Relaxed crystal structures

MnTi2O4 (Pnnm), relaxed in r2SCAN:
{"group": "Pnnm", "cell": {"a": 8.552, "b": 12.187, "c": 6.005}, "sites": [["Mn", "4g", 0.3702, 0.1294, 0], ["Mn", "4g", 0.376, 0.6147, 0], ["Ti", "2a", 0, 0, 0], ["Ti", "2c", 0, 0.5, 0], ["Ti", "4g", 0.0095, 0.7484, 0], ["Ti", "8h", 0.2499, 0.871, 0.2352], ["O", "4g", 0.2319, 0.4848, 0], ["O", "4g", 0.2346, 0.2645, 0], ["O", "4g", 0.2435, 0.9902, 0], ["O", "4g", 0.2486, 0.7506, 0], ["O", "8h", 0.0102, 0.373, 0.2305], ["O", "8h", 0.0126, 0.8753, 0.2269]]}

MnNb3O6 (P6322), relaxed in r2SCAN:
{"group": "P6_322", "cell": {"a": 5.087, "c": 10.874}, "sites": [["Mn", "2c", "1/3", "2/3", 0.25], ["Nb", "6g", 0.327, 0, 0], ["O", "12i", 0.6549, -0.0093, 0.115]]}

Mn3Nb7O14 (Cmcm), relaxed in r2SCAN:
{"group": "Cmcm", "cell": {"a": 20.58, "b": 5.054, "c": 10.992}, "sites": [["Mn", "4a", 0, 0, 0], ["Mn", "8e", 0.1552, 0, 0], ["Nb", "4c", 0, 0.35, 0.25], ["Nb", "8g", 0.1422, 0.354, 0.25], ["Nb", "8g", 0.2838, 0.3432, 0.25], ["Nb", "8g", 0.4285, 0.3445, 0.25], ["O", "8f", 0, 0.6882, 0.1349], ["O", "16h", 0.1435, 0.6906, 0.1348], ["O", "16h", 0.2878, 0.6769, 0.135], ["O", "16h", 0.4286, 0.6723, 0.1299]]}

La2MnTaO6 (P21/c), relaxed in r2SCAN:
{"group": "P2_1/n", "cell": {"a": 5.717, "b": 5.784, "c": 8.027, "beta": 90.1}, "sites": [["La", "4e", 0.9898, 0.0616, 0.2523], ["Mn", "2c", 0, 0.5, 0], ["Ta", "2b", 0.5, 0, 0], ["O", "4e", 0.0962, 0.4822, 0.2568], ["O", "4e", 0.6919, 0.2889, 0.0557], ["O", "4e", 0.2058, 0.1878, 0.9546]]}

MnTa3O6 (P6322), relaxed in r2SCAN:
{"group": "P6_322", "cell": {"a": 5.069, "c": 10.955}, "sites": [["Mn", "2c", "1/3", "2/3", 0.25], ["Ta", "6g", 0.3258, 0, 0], ["O", "12i", 0.6554, -0.0079, 0.1146]]}

MnScTiO4 (Imma), relaxed in r2SCAN:
{"group": "Imma", "cell": {"a": 6.257, "b": 6.052, "c": 8.685}, "sites": [["Mn", "4e", 0, 0.25, 0.1221], ["Ti", "4b", 0, 0, 0.5], ["Sc", "4d", 0.25, 0.25, 0.75], ["O", "8h", 0, 0.9813, 0.265], ["O", "8i", 0.2756, 0.25, 0.9923]]}

MgMn4Sc3Ti4O16 (P2/m), relaxed in r2SCAN:
{"group": "P2/m", "cell": {"a": 6.219, "b": 5.986, "c": 8.672, "beta": 90.28}, "sites": [["Mn", "2m", 0.752, 0, 0.3722], ["Mn", "2n", 0.2518, 0.5, 0.8751], ["Mg", "1a", 0, 0, 0], ["Sc", "1d", 0.5, 0, 0], ["Sc", "1h", 0.5, 0.5, 0.5], ["Sc", "1f", 0, 0.5, 0.5], ["Ti", "4o", 0.246, 0.2418, 0.2455], ["O", "4o", 0.7501, 0.7343, 0.5191], ["O", "4o", 0.2483, 0.233, 0.0196], ["O", "2m", 0.0205, 0, 0.2411], ["O", "2m", 0.4786, 0, 0.2433], ["O", "2n", 0.5292, 0.5, 0.742], ["O", "2n", 0.9767, 0.5, 0.7418]]}

Mg3Mn4ScTi4O16 (P2/m), relaxed in r2SCAN:
{"group": "P2/m", "cell": {"a": 6.086, "b": 5.981, "c": 8.599, "beta": 89.53}, "sites": [["Mn", "2m", 0.7476, 0, 0.3813], ["Mn", "2n", 0.2459, 0.5, 0.8789], ["Sc", "1a", 0, 0, 0], ["Mg", "1d", 0.5, 0, 0], ["Mg", "1h", 0.5, 0.5, 0.5], ["Mg", "1f", 0, 0.5, 0.5], ["Ti", "4o", 0.2554, 0.2525, 0.2551], ["O", "4o", 0.7494, 0.7327, 0.5232], ["O", "4o", 0.2513, 0.2336, 0.0232], ["O", "2m", 0.0274, 0, 0.2452], ["O", "2m", 0.4751, 0, 0.2435], ["O", "2n", 0.523, 0.5, 0.7437], ["O", "2n", 0.9702, 0.5, 0.744]]}

Mn5Sc3Ti4O16 (P2/m), relaxed in r2SCAN:
{"group": "P2/m", "cell": {"a": 6.254, "b": 5.993, "c": 8.687, "beta": 90.32}, "sites": [["Mn", "2m", 0.7485, 0, 0.3739], ["Mn", "2n", 0.2545, 0.5, 0.8726], ["Mn", "1a", 0, 0, 0], ["Sc", "1d", 0.5, 0, 0], ["Sc", "1h", 0.5, 0.5, 0.5], ["Sc", "1f", 0, 0.5, 0.5], ["Ti", "4o", 0.2455, 0.2405, 0.2469], ["O", "4o", 0.7497, 0.7328, 0.5184], ["O", "4o", 0.2557, 0.2382, 0.0206], ["O", "2m", 0.0219, 0, 0.2517], ["O", "2m", 0.4774, 0, 0.2433], ["O", "2n", 0.5304, 0.5, 0.741], ["O", "2n", 0.9743, 0.5, 0.7426]]}

Mn5Sc3Ti4O16 (P1), relaxed in r2SCAN+U:
{"group": "P1", "cell": {"a": 6.129, "b": 6.238, "c": 8.715, "alpha": 90, "beta": 90.37, "gamma": 90.16}, "sites": [["Mn", "1a", 0, 0, 0], ["Mn", "1a", 0.0009, 0.4987, 0.7519], ["Mn", "1a", 0.497, 0.5011, 0.5008], ["Mn", "1a", 0.4988, 0.9947, 0.2529], ["Mn", "1a", 0.9958, 0.2498, 0.375], ["Sc", "1a", 0.4989, 0.7479, 0.8761], ["Sc", "1a", 0.5007, 0.2499, 0.8794], ["Sc", "1a", 0.9947, 0.7452, 0.3742], ["Ti", "1a", 0.2466, 0.0028, 0.6225], ["Ti", "1a", 0.2486, 0.4972, 0.1298], ["Ti", "1a", 0.7498, 0.0001, 0.624], ["Ti", "1a", 0.7515, 0.4955, 0.1277], ["O", "1a", 0.0012, 0.7312, 0.1365], ["O", "1a", 0.0118, 0.7784, 0.6198], ["O", "1a", 0.0146, 0.2155, 0.6285], ["O", "1a", 0.2344, 0.5063, 0.355], ["O", "1a", 0.2371, 0.9928, 0.4018], ["O", "1a", 0.2686, 0.9973, 0.8558], ["O", "1a", 0.2697, 0.4985, 0.8959], ["O", "1a", 0.486, 0.2198, 0.6346], ["O", "1a", 0.4859, 0.7794, 0.6357], ["O", "1a", 0.4964, 0.2648, 0.1162], ["O", "1a", 0.5111, 0.7209, 0.1154], ["O", "1a", 0.725, 0.5003, 0.8823], ["O", "1a", 0.7288, 0.9987, 0.8552], ["O", "1a", 0.7627, 0.9917, 0.4], ["O", "1a", 0.7642, 0.5052, 0.3669], ["O", "1a", 0.9866, 0.2798, 0.125]]}

Mn5Sc3Ti4O16 (P2), relaxed in r2SCAN:
{"group": "P2", "cell": {"a": 6.139, "b": 6.151, "c": 8.636, "beta": 89.61}, "sites": [["Mn", "2e", 0.2588, 0.25, 0.3764], ["Mn", "2e", 0.7424, 0.7323, 0.8763], ["Mn", "1c", 0.5, 0.2354, 0], ["Sc", "1d", 0.5, 0.7569, 0.5], ["Sc", "2e", 0.759, 0.4941, 0.2464], ["Ti", "1a", 0, 0.2223, 0], ["Ti", "1b", 0, 0.7582, 0.5], ["Ti", "2e", 0.7656, -0.002, 0.2443], ["O", "2e", 0.9906, 0.239, 0.2382], ["O", "2e", 0.0171, 0.7557, 0.7382], ["O", "2e", 0.7591, 0.9783, 0.487], ["O", "2e", 0.2371, 0.0005, 0.9895], ["O", "2e", 0.5416, 0.2298, 0.2513], ["O", "2e", 0.4665, 0.75, 0.7435], ["O", "2e", 0.7588, 0.5296, 0.4932], ["O", "2e", 0.2338, 0.4601, 0.9922]]}

Mn5Sc3Ti4O16 (Pm), relaxed in r2SCAN:
{"group": "Pm", "cell": {"a": 6.119, "b": 6.151, "c": 8.676, "beta": 89.96}, "sites": [["Mn", "1a", 0, 0, 0.125], ["Mn", "1b", -0.0009, 0.5, 0.866], ["Mn", "1b", 0.5078, 0.5, 0.6221], ["Mn", "1a", 0.5129, 0, 0.3714], ["Mn", "1b", 0.2549, 0.5, 0.2512], ["Sc", "1b", 0.7541, 0.5, 0.2524], ["Sc", "2c", 0.4946, 0.2524, -0.0023], ["Ti", "2c", 0.0131, 0.2458, 0.4993], ["Ti", "1a", 0.254, 0, 0.7416], ["Ti", "1a", 0.7501, 0, 0.7474], ["O", "2c", 0.9996, 0.2583, 0.2734], ["O", "2c", 0.0044, 0.2218, 0.7312], ["O", "2c", 0.4997, 0.2214, 0.7512], ["O", "2c", 0.5103, 0.2651, 0.2359], ["O", "1a", 0.2651, 0, 0.9783], ["O", "1a", 0.7358, 0, 0.9737], ["O", "1b", 0.2686, 0.5, -0.0011], ["O", "1b", 0.7321, 0.5, 0.0075], ["O", "1b", 0.2229, 0.5, 0.5043], ["O", "1b", 0.7887, 0.5, 0.495], ["O", "1a", 0.2391, 0, 0.5068], ["O", "1a", 0.781, 0, 0.516]]}
